Relaxed structures from a DFT study of the Si vacancy at the C core of the basal 90° Shockley partial in SiC (P63mc)

They can include metastable forms and reference structures, such as a clean host or a free molecule. Learned potentials proposed many of the starting structures, and made any amorphous part.

The defect in the dipole's cell (C448Si447, charge +1, net moment 1 μB), relaxed in r2SCAN:
895
Lattice="19.5304 -20.1947 -1.4829 17.7455 20.1947 1.5496 0 0 12.3107" pbc="T T T"
Si 5.349 -2.225 -0.076
C 19.089 -17.972 -0.024
Si 20.88 -17.344 -0.019
C 20.97 -15.452 0.003
C 15.681 -15.425 -0.011
Si 17.453 -14.803 -0.002
Si 22.759 -14.824 0.013
C 17.494 -12.91 0.016
C 22.807 -12.921 0.033
Si 15.732 -12.277 0.013
Si 21.034 -12.287 0.028
C 10.429 -10.4 0.017
C 15.736 -10.398 0.027
C 21.051 -10.393 0.041
Si 13.964 -9.778 0.025
Si 19.272 -9.764 0.038
C 8.655 -7.922 0.003
C 13.948 -7.9 0.037
Si 10.428 -7.332 0.028
Si 15.709 -7.273 0.045
C 10.431 -5.476 0.04
C 31.814 -5.328 0.03
Si 6.964 -4.786 -0.019
Si 12.169 -4.824 0.046
Si 28.183 -4.582 0.037
C 7.063 -2.872 -0.044
C 33.734 -2.819 -0.002
C 28.173 -2.607 0.001
Si 10.454 -2.256 -0.007
Si 31.966 -2.155 -0.02
Si 26.38 -12.322 0.055
C 26.398 -10.406 0.058
Si 24.618 -9.752 0.053
C 19.256 -7.868 0.052
C 24.619 -7.836 0.064
C 29.973 -7.841 0.054
Si 21.028 -7.234 0.061
Si 26.403 -7.184 0.067
C 15.669 -5.395 0.061
C 20.979 -5.343 0.079
C 26.389 -5.262 0.079
Si 17.417 -4.742 0.072
Si 22.748 -4.696 0.089
C 12.154 -2.956 0.068
C 17.317 -2.85 0.092
C 22.633 -2.801 0.118
Si 15.533 -2.247 0.089
Si 20.81 -2.191 0.108
Si 26.231 -2.076 0.129
C 15.337 -0.36 0.102
C 20.589 -0.306 0.127
Si 13.525 0.231 0.103
Si 18.786 0.316 0.111
Si 24.051 0.371 0.189
C 25.844 -0.22 0.297
C 29.618 -0.197 1.302
C 2.906 -0.314 1.427
C 8.303 -0.287 1.423
Si 4.713 0.308 1.395
Si 31.406 0.384 1.427
Si 18.231 -17.335 1.517
C 18.319 -15.444 1.535
Si 14.826 -14.776 1.53
Si 20.098 -14.812 1.544
C 14.852 -12.893 1.549
Si 13.087 -12.267 1.547
Si 7.786 -7.303 1.534
C 7.816 -5.425 1.519
C 4.441 -2.858 1.463
C 30.999 -2.766 1.532
Si 7.93 -2.259 1.502
Si 2.706 -2.21 1.464
Si 34.666 -2.191 1.531
Si 29.21 -2.055 1.5
C 34.872 -0.296 1.494
Si 36.671 0.331 1.51
C 4.896 2.192 1.46
C 31.579 2.274 1.5
Si 6.714 2.789 1.479
Si 33.351 2.88 1.516
Si 28.161 3.025 1.524
C 6.791 4.681 1.516
C 28.174 4.875 1.539
Si 29.943 5.456 1.538
Si 10.427 10.421 1.548
C 15.801 12.298 1.533
C 21.113 12.3 1.538
Si 17.586 12.927 1.531
Si 22.886 12.916 1.537
Si 12.242 12.962 1.531
C 17.647 14.821 1.512
C 22.935 14.804 1.519
Si 14.099 15.477 1.507
Si 19.437 15.454 1.508
C 19.556 17.351 1.482
Si 17.807 17.993 1.479
C 23.637 -15.467 1.553
C 20.146 -12.915 1.563
C 25.477 -12.944 1.589
Si 18.378 -12.285 1.559
Si 23.702 -12.293 1.578
C 13.086 -10.399 1.56
C 18.389 -10.398 1.573
C 23.723 -10.391 1.588
Si 11.313 -9.791 1.558
Si 16.615 -9.77 1.57
Si 21.941 -9.756 1.584
Si 27.29 -9.757 1.599
C 11.306 -7.924 1.564
C 16.596 -7.882 1.585
C 21.932 -7.854 1.598
C 27.298 -7.829 1.603
Si 13.064 -7.294 1.578
Si 18.361 -7.25 1.593
Si 23.711 -7.213 1.605
Si 29.081 -7.181 1.592
C 13.037 -5.417 1.596
C 18.31 -5.363 1.612
C 23.673 -5.314 1.623
C 29.096 -5.245 1.578
Si 9.576 -4.81 1.551
Si 14.788 -4.783 1.604
Si 20.068 -4.719 1.621
Si 30.926 -4.668 1.565
Si 25.453 -4.649 1.629
C 9.626 -2.899 1.553
C 14.717 -2.907 1.627
C 19.953 -2.826 1.644
Si 12.948 -2.33 1.619
Si 18.15 -2.212 1.639
C 15.937 2.181 1.637
C 21.25 2.23 1.638
C 26.426 2.394 1.635
Si 17.704 2.827 1.629
Si 22.987 2.881 1.64
C 12.177 4.556 1.607
C 17.609 4.715 1.606
C 22.919 4.767 1.607
Si 8.602 5.261 1.567
Si 13.996 5.273 1.601
Si 19.376 5.363 1.603
Si 24.662 5.441 1.593
C 8.626 7.194 1.561
C 13.97 7.192 1.579
C 19.335 7.257 1.581
C 24.642 7.314 1.575
C 29.95 7.327 1.556
Si 12.19 7.832 1.571
Si 17.553 7.871 1.577
Si 22.87 7.907 1.578
Si 28.178 7.933 1.558
C 12.201 9.75 1.553
C 17.549 9.763 1.558
C 22.861 9.784 1.563
Si 15.773 10.393 1.552
Si 21.094 10.408 1.557
Si 26.4 10.402 1.562
C 25.359 -2.748 1.665
Si 23.497 -2.157 1.662
C 12.883 -0.497 1.652
C 17.94 -0.326 1.653
C 23.226 -0.278 1.714
Si 16.131 0.289 1.656
Si 21.428 0.338 1.672
C 10.124 1.687 1.694
Si 12.296 2.625 1.655
Si 26.623 0.548 1.878
C 9.504 0.324 2.083
Si 28.831 0.55 2.804
C 5.486 -0.347 2.947
Si 7.233 0.282 2.94
Si 6.948 -4.812 3.042
C 7.025 -2.931 2.999
Si 5.313 -2.249 3.001
C 32.233 -0.267 2.98
Si 2.047 0.323 2.981
Si 34.028 0.345 3.028
C 2.215 2.213 3.003
C 29.003 2.397 3.042
Si 4.017 2.835 3.01
Si 30.761 2.945 3.046
C 14.977 14.831 3.049
Si 22.076 15.439 3.048
Si 16.778 15.46 3.046
C 16.894 17.359 3.023
C 19.087 -17.973 3.056
Si 20.879 -17.345 3.064
C 20.97 -15.452 3.082
C 15.681 -15.425 3.066
Si 17.453 -14.803 3.076
Si 22.759 -14.822 3.095
C 17.494 -12.91 3.094
C 22.807 -12.92 3.113
Si 15.731 -12.277 3.091
Si 21.034 -12.286 3.106
Si 26.38 -12.318 3.135
C 10.427 -10.399 3.093
C 15.735 -10.398 3.105
C 21.051 -10.393 3.119
C 26.398 -10.404 3.136
Si 13.964 -9.777 3.102
Si 19.272 -9.764 3.116
Si 24.618 -9.75 3.131
C 8.654 -7.918 3.076
C 13.947 -7.898 3.115
C 19.257 -7.868 3.131
C 24.619 -7.835 3.142
C 29.973 -7.839 3.132
Si 10.422 -7.315 3.092
Si 15.708 -7.269 3.127
Si 21.029 -7.234 3.139
Si 26.402 -7.183 3.145
C 10.414 -5.446 3.097
C 15.663 -5.389 3.148
C 31.814 -5.328 3.107
Si 12.149 -4.796 3.132
Si 28.184 -4.582 3.114
C 33.735 -2.819 3.076
C 28.173 -2.607 3.078
Si 31.966 -2.155 3.058
C 7.545 2.146 3.066
C 34.195 2.236 3.054
C 9.496 4.578 3.12
C 14.92 4.68 3.145
C 20.273 4.738 3.146
C 25.542 4.841 3.133
C 30.806 4.819 3.072
Si 11.295 5.249 3.137
Si 5.905 5.342 3.058
Si 16.701 5.339 3.139
Si 22.029 5.388 3.141
Si 27.297 5.475 3.088
C 11.298 7.179 3.11
C 16.662 7.237 3.118
C 21.995 7.276 3.119
C 27.293 7.338 3.096
Si 9.522 7.844 3.099
Si 14.874 7.849 3.112
Si 20.218 7.887 3.116
Si 25.52 7.928 3.109
C 9.534 9.768 3.087
C 14.877 9.751 3.091
C 20.21 9.774 3.097
C 25.515 9.794 3.102
Si 13.101 10.398 3.088
Si 18.438 10.401 3.092
Si 23.745 10.41 3.097
C 13.126 12.312 3.072
C 18.462 12.298 3.073
C 23.757 12.293 3.08
Si 14.919 12.933 3.068
Si 20.239 12.925 3.072
C 20.297 14.815 3.051
C 20.979 -5.343 3.157
C 26.389 -5.262 3.157
Si 17.41 -4.738 3.154
Si 22.748 -4.695 3.167
C 12.093 -2.899 3.159
C 17.3 -2.845 3.176
C 22.633 -2.801 3.196
Si 10.341 -2.298 3.151
Si 15.508 -2.239 3.175
Si 20.809 -2.19 3.187
Si 26.232 -2.076 3.207
C 15.271 -0.354 3.201
C 20.587 -0.305 3.206
Si 13.416 0.243 3.238
Si 18.784 0.317 3.191
C 13.222 2.123 3.197
C 18.607 2.21 3.171
C 23.866 2.264 3.185
Si 9.419 2.655 3.211
Si 15.016 2.792 3.169
Si 20.359 2.852 3.171
Si 25.568 2.977 3.172
Si 24.053 0.372 3.266
C 25.846 -0.22 3.374
C 9.69 -0.403 3.451
C 8.197 -0.527 4.249
C 29.618 -0.197 4.379
C 4.433 -2.868 4.548
Si 7.875 -2.363 4.541
Si 2.7 -2.213 4.549
C 2.885 -0.316 4.527
Si 4.677 0.309 4.516
Si 31.407 0.383 4.504
C 17.992 19.889 4.534
Si 18.23 -17.335 4.596
C 23.636 -15.464 4.636
C 18.318 -15.443 4.613
Si 14.825 -14.776 4.608
Si 20.097 -14.812 4.623
C 14.851 -12.892 4.626
C 20.145 -12.914 4.641
Si 13.086 -12.266 4.625
Si 18.377 -12.285 4.636
C 13.084 -10.397 4.637
Si 11.311 -9.788 4.63
Si 16.615 -9.769 4.648
C 11.301 -7.918 4.631
Si 7.776 -7.319 4.611
Si 13.059 -7.289 4.65
C 7.795 -5.451 4.593
Si 9.559 -4.86 4.644
Si 30.926 -4.668 4.643
C 31 -2.766 4.61
Si 34.666 -2.191 4.61
Si 29.21 -2.055 4.578
C 34.872 -0.296 4.574
Si 36.67 0.33 4.592
C 4.877 2.196 4.558
C 31.579 2.274 4.577
Si 6.694 2.808 4.591
Si 33.351 2.88 4.594
Si 28.162 3.025 4.602
C 6.786 4.696 4.608
C 28.174 4.875 4.616
Si 29.943 5.456 4.616
C 8.628 7.201 4.639
C 29.949 7.327 4.633
Si 12.196 7.842 4.647
Si 28.177 7.934 4.635
C 12.201 9.756 4.629
C 17.549 9.764 4.634
C 22.861 9.784 4.637
Si 10.426 10.423 4.625
Si 15.773 10.395 4.628
Si 21.092 10.406 4.633
Si 26.4 10.405 4.637
C 15.8 12.298 4.609
C 21.108 12.295 4.614
Si 17.585 12.927 4.608
Si 22.88 12.908 4.614
Si 12.242 12.962 4.608
C 17.646 14.821 4.589
C 22.923 14.79 4.593
Si 14.099 15.477 4.585
Si 19.436 15.453 4.586
C 19.553 17.352 4.561
Si 17.804 17.992 4.558
C 25.478 -12.94 4.672
Si 23.703 -12.291 4.657
C 18.388 -10.397 4.651
C 23.723 -10.389 4.666
Si 21.941 -9.755 4.662
Si 27.29 -9.754 4.678
C 16.596 -7.881 4.663
C 21.933 -7.853 4.676
C 27.298 -7.827 4.681
Si 18.36 -7.249 4.671
Si 23.712 -7.212 4.683
Si 29.081 -7.18 4.67
C 13.026 -5.412 4.667
C 18.309 -5.361 4.689
C 23.674 -5.314 4.701
C 29.096 -5.245 4.655
Si 14.765 -4.758 4.682
Si 20.067 -4.718 4.699
Si 25.453 -4.649 4.706
C 9.579 -3.002 4.676
C 14.661 -2.864 4.707
C 19.95 -2.824 4.721
C 25.36 -2.748 4.742
Si 12.874 -2.266 4.72
Si 18.144 -2.208 4.715
Si 23.499 -2.157 4.739
C 17.93 -0.322 4.727
Si 16.116 0.296 4.734
Si 21.43 0.339 4.748
C 10.475 2.109 4.737
C 15.933 2.188 4.711
C 21.251 2.231 4.715
C 26.426 2.395 4.713
Si 12.284 2.762 4.723
Si 17.701 2.831 4.704
Si 22.988 2.882 4.717
C 12.224 4.654 4.682
C 17.608 4.719 4.682
C 22.919 4.768 4.684
Si 8.601 5.273 4.658
Si 14.011 5.315 4.679
Si 19.376 5.364 4.679
Si 24.662 5.441 4.67
C 13.984 7.22 4.656
C 19.336 7.258 4.658
C 24.642 7.314 4.651
Si 17.554 7.873 4.653
Si 22.869 7.907 4.653
C 12.527 -0.388 4.785
C 23.227 -0.278 4.791
Si 10.657 0.233 4.91
Si 26.624 0.549 4.956
Si 7.448 0.231 5.89
Si 28.831 0.55 5.882
C 5.591 -0.347 5.998
C 19.085 -17.972 6.136
Si 20.876 -17.343 6.144
C 15.68 -15.425 6.144
Si 6.94 -4.836 6.126
C 7.013 -2.964 6.085
Si 5.328 -2.245 6.076
Si 31.966 -2.155 6.136
C 32.232 -0.267 6.058
Si 2.042 0.324 6.073
Si 34.028 0.345 6.107
C 7.65 2.123 6.088
C 2.211 2.215 6.089
C 34.194 2.236 6.132
C 29.003 2.397 6.119
Si 4.014 2.837 6.098
Si 30.761 2.945 6.123
C 30.805 4.819 6.15
Si 5.906 5.348 6.144
C 13.126 12.314 6.15
C 18.46 12.297 6.15
Si 14.919 12.934 6.146
Si 20.236 12.921 6.149
C 14.977 14.832 6.127
C 20.293 14.811 6.129
Si 22.072 15.429 6.129
Si 16.778 15.46 6.125
C 16.894 17.359 6.103
C 20.968 -15.45 6.161
Si 17.452 -14.802 6.153
Si 22.757 -14.821 6.173
C 17.493 -12.909 6.171
C 22.806 -12.919 6.191
Si 15.731 -12.277 6.168
Si 21.033 -12.285 6.184
Si 26.382 -12.315 6.215
C 10.429 -10.399 6.169
C 15.734 -10.398 6.182
C 21.051 -10.392 6.197
C 26.398 -10.401 6.215
Si 13.963 -9.776 6.178
Si 19.272 -9.763 6.193
Si 24.618 -9.749 6.209
C 8.651 -7.929 6.155
C 13.945 -7.896 6.187
C 19.257 -7.868 6.207
C 24.619 -7.834 6.22
C 29.973 -7.838 6.21
Si 10.422 -7.336 6.172
Si 15.704 -7.264 6.2
Si 21.029 -7.234 6.216
Si 26.403 -7.183 6.223
C 10.417 -5.48 6.183
C 15.657 -5.38 6.217
C 20.98 -5.342 6.234
C 26.389 -5.262 6.235
C 31.814 -5.328 6.186
Si 12.151 -4.813 6.214
Si 17.406 -4.734 6.228
Si 22.748 -4.695 6.244
Si 28.184 -4.582 6.192
C 17.291 -2.84 6.248
C 33.735 -2.819 6.154
C 28.173 -2.607 6.156
Si 15.496 -2.228 6.248
C 18.606 2.212 6.246
Si 9.518 2.699 6.249
Si 15.015 2.807 6.247
Si 20.359 2.853 6.247
Si 25.568 2.977 6.249
C 9.512 4.62 6.212
C 14.928 4.697 6.221
C 20.273 4.74 6.223
C 25.542 4.841 6.21
Si 11.31 5.285 6.217
Si 16.705 5.346 6.217
Si 22.029 5.388 6.218
Si 27.297 5.475 6.166
C 11.304 7.203 6.192
C 16.667 7.243 6.196
C 21.995 7.276 6.196
C 27.293 7.338 6.173
Si 9.524 7.851 6.181
Si 14.88 7.861 6.192
Si 20.218 7.887 6.193
Si 25.52 7.927 6.186
C 9.533 9.773 6.166
C 14.879 9.759 6.172
C 20.208 9.772 6.174
C 25.514 9.792 6.177
Si 13.101 10.401 6.166
Si 18.437 10.401 6.17
Si 23.742 10.404 6.174
C 23.749 12.282 6.157
C 12.094 -2.93 6.251
C 22.634 -2.801 6.272
Si 10.335 -2.382 6.274
Si 20.81 -2.189 6.261
Si 26.232 -2.076 6.284
C 15.25 -0.343 6.269
C 20.589 -0.304 6.279
Si 13.414 0.267 6.304
Si 18.786 0.32 6.262
Si 24.053 0.372 6.344
C 13.232 2.158 6.259
C 23.866 2.264 6.263
C 25.846 -0.219 6.452
C 9.897 -0.553 6.569
C 8.312 -0.542 7.287
C 29.617 -0.197 7.457
C 4.442 -2.865 7.626
Si 7.902 -2.375 7.603
Si 2.712 -2.211 7.627
C 2.923 -0.315 7.597
Si 4.746 0.301 7.568
Si 31.406 0.384 7.582
C 4.916 2.19 7.62
Si 6.753 2.777 7.635
C 19.552 17.349 7.644
Si 17.804 17.992 7.64
C 17.989 19.889 7.62
Si 18.228 -17.333 7.673
C 23.64 -15.468 7.707
C 18.317 -15.442 7.691
Si 14.825 -14.776 7.685
Si 20.096 -14.81 7.7
C 14.852 -12.893 7.704
C 20.144 -12.913 7.718
C 25.479 -12.945 7.745
Si 13.087 -12.268 7.702
Si 18.377 -12.284 7.714
Si 23.704 -12.293 7.734
C 13.086 -10.4 7.714
C 18.388 -10.397 7.728
C 23.724 -10.391 7.744
Si 11.313 -9.795 7.71
Si 16.614 -9.769 7.724
Si 21.941 -9.756 7.74
C 11.303 -7.929 7.714
C 16.595 -7.88 7.736
Si 7.77 -7.334 7.692
Si 13.061 -7.298 7.728
Si 18.36 -7.248 7.746
Si 29.081 -7.18 7.748
C 7.786 -5.476 7.676
C 13.033 -5.426 7.745
C 29.096 -5.245 7.733
Si 9.552 -4.908 7.731
Si 30.926 -4.668 7.721
C 30.999 -2.766 7.688
Si 34.666 -2.191 7.689
Si 29.21 -2.055 7.656
C 34.871 -0.296 7.654
Si 36.67 0.331 7.674
C 31.578 2.274 7.655
Si 33.35 2.88 7.672
Si 28.161 3.025 7.679
C 6.803 4.679 7.676
C 28.174 4.875 7.694
Si 8.613 5.276 7.739
Si 24.662 5.441 7.748
Si 29.943 5.455 7.693
C 8.629 7.206 7.723
C 13.987 7.225 7.734
C 19.337 7.258 7.736
C 24.643 7.314 7.729
C 29.95 7.326 7.71
Si 12.199 7.848 7.729
Si 17.556 7.874 7.733
Si 22.869 7.905 7.731
Si 28.178 7.933 7.712
C 12.203 9.761 7.71
C 17.549 9.766 7.713
C 22.859 9.779 7.715
Si 10.427 10.425 7.704
Si 15.774 10.397 7.708
Si 21.09 10.402 7.711
Si 26.398 10.398 7.715
C 15.8 12.3 7.689
C 21.104 12.29 7.692
Si 17.585 12.927 7.686
Si 22.875 12.898 7.693
Si 12.242 12.963 7.687
C 17.646 14.82 7.668
C 22.915 14.776 7.673
Si 14.1 15.476 7.663
Si 19.435 15.451 7.666
Si 27.291 -9.754 7.756
C 21.933 -7.854 7.753
C 27.298 -7.827 7.759
Si 23.712 -7.213 7.761
C 18.309 -5.361 7.762
C 23.674 -5.314 7.778
Si 14.769 -4.761 7.759
Si 20.068 -4.718 7.774
Si 25.453 -4.649 7.784
C 9.569 -3.08 7.773
C 14.673 -2.869 7.784
C 19.952 -2.824 7.794
C 25.36 -2.748 7.82
Si 12.892 -2.27 7.797
Si 18.149 -2.207 7.785
Si 23.499 -2.157 7.816
C 17.938 -0.321 7.795
Si 16.128 0.3 7.794
Si 21.43 0.339 7.823
C 10.503 2.078 7.818
C 15.937 2.192 7.785
C 21.249 2.231 7.792
C 26.426 2.395 7.791
Si 12.301 2.758 7.799
Si 17.702 2.833 7.781
Si 22.987 2.882 7.794
C 12.23 4.657 7.76
C 17.611 4.721 7.761
C 22.919 4.768 7.762
Si 14.015 5.319 7.756
Si 19.378 5.365 7.758
C 12.592 -0.389 7.871
C 23.227 -0.278 7.867
Si 10.722 0.185 8.019
Si 26.623 0.548 8.034
Si 7.509 0.219 8.962
Si 28.83 0.55 8.96
C 5.636 -0.349 9.074
C 32.231 -0.267 9.136
Si 2.068 0.323 9.143
C 19.088 -17.971 9.209
Si 20.881 -17.343 9.215
C 20.97 -15.45 9.236
C 15.68 -15.425 9.222
Si 17.452 -14.802 9.231
Si 22.759 -14.823 9.245
C 17.494 -12.91 9.249
Si 15.732 -12.278 9.246
C 10.429 -10.401 9.249
C 8.651 -7.929 9.238
Si 6.949 -4.827 9.205
C 7.035 -2.947 9.167
C 33.734 -2.819 9.232
C 28.173 -2.607 9.234
Si 5.345 -2.24 9.152
Si 31.965 -2.155 9.214
Si 34.026 0.346 9.185
C 7.67 2.107 9.159
C 2.222 2.214 9.159
C 34.193 2.237 9.21
C 29.002 2.397 9.197
Si 4.029 2.832 9.159
Si 30.76 2.945 9.201
C 30.805 4.819 9.227
Si 5.912 5.339 9.21
Si 27.297 5.475 9.243
C 9.534 9.772 9.245
Si 13.102 10.4 9.247
Si 18.437 10.401 9.249
C 13.126 12.314 9.229
C 18.46 12.297 9.229
C 23.744 12.274 9.236
Si 14.92 12.934 9.225
Si 20.237 12.921 9.228
C 14.977 14.832 9.206
C 20.295 14.812 9.208
Si 22.075 15.431 9.206
Si 16.779 15.46 9.204
C 16.894 17.358 9.183
C 22.806 -12.92 9.266
Si 21.034 -12.286 9.261
Si 26.383 -12.323 9.29
C 15.736 -10.399 9.259
C 21.051 -10.393 9.274
C 26.399 -10.406 9.291
Si 13.964 -9.78 9.256
Si 19.272 -9.764 9.27
Si 24.619 -9.752 9.287
C 13.948 -7.902 9.266
C 19.257 -7.868 9.283
C 24.619 -7.836 9.298
C 29.974 -7.84 9.288
Si 10.426 -7.345 9.257
Si 15.707 -7.268 9.276
Si 21.029 -7.234 9.293
Si 26.403 -7.184 9.301
C 10.424 -5.495 9.271
C 15.665 -5.387 9.291
C 20.98 -5.343 9.31
C 26.389 -5.262 9.313
C 31.814 -5.328 9.264
Si 12.159 -4.827 9.287
Si 17.413 -4.737 9.303
Si 22.748 -4.696 9.322
Si 28.183 -4.582 9.27
C 12.112 -2.946 9.323
C 17.309 -2.845 9.321
C 22.634 -2.801 9.349
Si 10.345 -2.42 9.328
Si 15.524 -2.233 9.317
Si 20.811 -2.19 9.337
C 15.304 -0.347 9.335
Si 18.789 0.318 9.336
C 13.247 2.148 9.341
C 18.606 2.211 9.324
C 23.865 2.264 9.34
Si 9.538 2.651 9.327
Si 15.021 2.806 9.325
Si 20.358 2.852 9.326
Si 25.567 2.977 9.327
C 9.522 4.593 9.297
C 14.93 4.695 9.299
C 20.273 4.739 9.302
C 25.542 4.841 9.288
Si 11.311 5.271 9.295
Si 16.706 5.345 9.296
Si 22.029 5.388 9.297
C 11.304 7.195 9.27
C 16.667 7.243 9.275
C 21.995 7.275 9.275
C 27.293 7.338 9.25
Si 9.526 7.848 9.261
Si 14.879 7.858 9.271
Si 20.218 7.886 9.273
Si 25.52 7.926 9.264
C 14.879 9.757 9.252
C 20.208 9.771 9.254
C 25.513 9.79 9.257
Si 23.739 10.399 9.253
Si 26.231 -2.076 9.362
C 20.591 -0.306 9.355
Si 13.49 0.261 9.358
Si 24.052 0.372 9.422
C 25.845 -0.219 9.53
C 9.952 -0.586 9.637
C 8.38 -0.525 10.402
C 29.617 -0.197 10.535
Si 4.776 0.302 10.642
Si 18.231 -17.334 10.749
C 4.456 -2.857 10.705
Si 7.933 -2.35 10.686
Si 2.72 -2.21 10.703
Si 29.209 -2.055 10.734
C 2.943 -0.314 10.675
C 34.872 -0.296 10.728
Si 36.671 0.332 10.745
Si 31.405 0.384 10.66
C 4.913 2.19 10.688
C 31.578 2.274 10.733
Si 6.737 2.778 10.69
Si 33.349 2.881 10.75
C 6.799 4.676 10.745
C 17.648 14.821 10.746
Si 14.099 15.476 10.741
Si 19.439 15.453 10.744
C 19.559 17.351 10.721
Si 17.81 17.993 10.717
C 18.003 19.89 10.694
C 23.639 -15.468 10.782
C 18.318 -15.443 10.768
Si 14.825 -14.776 10.763
Si 20.098 -14.812 10.777
C 14.852 -12.893 10.782
C 20.145 -12.914 10.795
C 25.478 -12.948 10.821
Si 13.088 -12.268 10.78
Si 18.378 -12.285 10.792
Si 23.703 -12.294 10.81
C 13.087 -10.4 10.793
C 18.389 -10.398 10.806
C 23.724 -10.392 10.821
Si 11.314 -9.795 10.791
Si 16.615 -9.771 10.802
Si 21.941 -9.756 10.817
Si 27.291 -9.758 10.833
C 11.306 -7.929 10.799
C 16.597 -7.883 10.814
C 21.932 -7.854 10.831
C 27.298 -7.829 10.836
Si 7.773 -7.319 10.772
Si 13.066 -7.302 10.807
Si 18.361 -7.25 10.824
Si 23.711 -7.213 10.838
Si 29.081 -7.181 10.825
C 7.794 -5.451 10.762
C 13.043 -5.433 10.821
C 18.312 -5.364 10.84
C 29.096 -5.245 10.811
Si 9.566 -4.894 10.814
Si 14.785 -4.775 10.834
Si 30.926 -4.668 10.799
C 30.999 -2.766 10.765
Si 34.666 -2.191 10.765
Si 28.161 3.025 10.757
C 12.22 4.623 10.839
C 17.61 4.718 10.84
C 22.919 4.767 10.84
C 28.173 4.875 10.772
Si 8.613 5.256 10.812
Si 14.007 5.302 10.833
Si 19.377 5.364 10.837
Si 24.662 5.441 10.826
Si 29.943 5.455 10.771
C 8.63 7.193 10.8
C 13.982 7.211 10.811
C 19.337 7.258 10.816
C 24.643 7.313 10.808
C 29.95 7.326 10.788
Si 12.195 7.837 10.808
Si 17.554 7.873 10.812
Si 22.869 7.904 10.811
Si 28.178 7.933 10.791
C 12.202 9.754 10.789
C 17.549 9.764 10.793
C 22.859 9.779 10.796
Si 10.428 10.422 10.782
Si 15.773 10.394 10.788
Si 21.091 10.404 10.79
Si 26.398 10.397 10.796
C 15.801 12.298 10.768
C 21.106 12.293 10.77
Si 17.586 12.927 10.765
Si 22.877 12.903 10.77
Si 12.242 12.962 10.765
C 22.921 14.783 10.752
C 23.673 -5.314 10.856
Si 20.07 -4.719 10.852
Si 25.452 -4.649 10.862
C 9.593 -3.067 10.853
C 14.715 -2.889 10.853
C 19.957 -2.826 10.873
C 25.359 -2.748 10.898
Si 12.954 -2.301 10.853
Si 18.156 -2.211 10.864
Si 23.497 -2.157 10.895
C 12.72 -0.427 10.897
C 17.954 -0.325 10.874
C 23.225 -0.278 10.946
Si 16.153 0.294 10.867
Si 21.427 0.338 10.903
C 10.512 1.968 10.947
C 15.938 2.185 10.867
C 21.249 2.23 10.87
C 26.426 2.395 10.868
Si 12.291 2.714 10.882
Si 17.704 2.831 10.862
Si 22.987 2.881 10.873
Si 10.88 -0.017 11.098
Si 26.622 0.548 11.112
Si 28.83 0.55 12.038
Si 7.55 0.266 12.091
C 5.661 -0.339 12.174
C 32.232 -0.267 12.213
Si 2.055 0.324 12.207
C 7.616 2.136 12.222
C 2.22 2.215 12.232
Si 4.025 2.834 12.231
Si 34.027 0.346 12.261
C 34.195 2.237 12.287
C 29.002 2.397 12.275
Si 30.76 2.945 12.279
C 30.805 4.819 12.305
Si 5.909 5.336 12.283
Si 27.297 5.475 12.321
C 11.299 7.173 12.349
C 27.293 7.338 12.329
Si 9.524 7.841 12.335
Si 14.873 7.846 12.349
Si 25.519 7.926 12.343
C 14.877 9.749 12.33
C 9.535 9.767 12.322
C 20.21 9.773 12.333
C 25.513 9.791 12.337
Si 13.101 10.397 12.324
Si 18.439 10.401 12.327
Si 23.742 10.404 12.331
C 13.126 12.312 12.306
C 18.463 12.298 12.307
C 23.748 12.282 12.314
Si 14.919 12.933 12.302
Si 20.24 12.925 12.306
C 14.977 14.831 12.283
C 20.3 14.815 12.287
Si 22.082 15.439 12.284
Si 16.778 15.46 12.28
C 16.894 17.358 12.257
C 13.237 2.108 12.421
C 18.606 2.208 12.404
C 23.865 2.264 12.418
Si 9.46 2.593 12.384
Si 15.022 2.793 12.408
Si 20.359 2.851 12.404
Si 25.567 2.977 12.405
C 9.509 4.556 12.375
C 14.921 4.679 12.378
C 20.273 4.738 12.38
C 25.542 4.841 12.366
Si 11.294 5.237 12.367
Si 16.702 5.339 12.375
Si 22.029 5.388 12.375
C 16.662 7.237 12.353
C 21.995 7.276 12.354
Si 20.219 7.887 12.351
C 17.996 19.89 13.764
